Relaxed point defects in ZnGeO3 (R-3)

Each is one defect in a periodic cell, named by the atoms that it adds and removes. Nearby atoms may have rearranged, and its site needn't be the most stable one. Unless it was free, the lattice is the bulk crystal's, which may come from another functional.

One interstitial Na atom (Ge16NaO48Zn16, charge +1), loosely relaxed in r2SCAN:
81
Lattice="-4.9664 -8.602 0 -9.9327 0 0 -4.9664 -2.8673 -9.2344" pbc="T T T"
Ge -14.897 -8.603 -9.087
Ge -9.956 -8.598 -9.086
Ge -9.93 -5.735 -9.108
Ge -12.396 -4.282 -9.085
Ge -7.438 -4.326 -9.086
O -13.936 -9.936 -8.187
O -8.954 -9.906 -8.202
O -16.53 -8.765 -8.188
O -11.581 -8.804 -8.182
O -14.223 -7.104 -8.189
O -6.445 -5.63 -8.18
O -14.03 -4.493 -8.203
O -11.764 -2.769 -8.181
O -6.805 -2.804 -8.202
O -9.3 -7.147 -8.061
O -11.468 -5.575 -8.061
O -9.021 -4.481 -8.063
Zn -4.963 -2.867 -7.567
Zn -12.414 -7.189 -7.37
Zn -7.43 -7.158 -7.369
Zn -9.949 -2.857 -7.369
Zn -17.383 -10.017 -6.486
Zn -12.434 -10.049 -6.487
Zn -14.881 -5.747 -6.487
Zn -9.935 -5.737 -6.291
O -10.564 -10.059 -5.796
O -5.876 -4.123 -5.794
O -13.362 -3.029 -5.796
O -15.574 -10.102 -5.668
O -13.266 -8.44 -5.668
O -8.283 -8.401 -5.675
O -15.86 -7.27 -5.669
O -10.91 -7.3 -5.654
O -13.065 -5.836 -5.676
O -8.093 -5.799 -5.654
O -10.8 -4.112 -5.654
O -8.453 -2.974 -5.676
Ge -14.9 -8.603 -4.769
Ge -9.907 -8.608 -4.771
Ge -12.434 -4.322 -4.772
Ge -7.458 -4.277 -4.771
Ge -4.968 -2.869 -4.75
Ge -12.405 -7.192 -4.461
Ge -7.437 -7.148 -4.461
Ge -9.959 -2.868 -4.461
O -4.063 -4.208 -3.684
O -6.577 -2.978 -3.685
O -4.258 -1.415 -3.683
O -11.409 -8.518 -3.539
O -6.455 -8.441 -3.544
O -14.014 -7.392 -3.543
O -9.067 -7.363 -3.545
O -11.777 -5.67 -3.546
O -6.785 -5.622 -3.539
O -8.954 -4.17 -3.545
O -11.605 -3.064 -3.54
O -9.329 -1.37 -3.543
Zn -4.94 -5.799 -2.81
Zn -9.933 -5.734 -2.789
Zn -7.519 -1.424 -2.811
Zn -2.44 -1.378 -2.812
Na -4.965 -2.869 -2.312
Zn -14.896 -8.604 -1.834
Zn -9.957 -8.539 -1.812
Zn -7.493 -4.358 -1.809
Zn -12.344 -4.313 -1.811
O -13.053 -8.668 -1.076
O -8.113 -8.717 -1.082
O -5.831 -6.976 -1.077
O -10.816 -6.946 -1.079
O -8.443 -5.898 -1.079
O -13.421 -5.82 -1.083
O -10.535 -4.367 -1.079
O -8.26 -2.673 -1.083
O -10.91 -1.565 -1.078
O -5.673 -4.322 -0.94
O -3.354 -2.758 -0.938
O -5.869 -1.529 -0.939
Ge -7.46 -7.19 -0.161
Ge -12.425 -7.146 -0.161
Ge -9.906 -2.868 -0.161
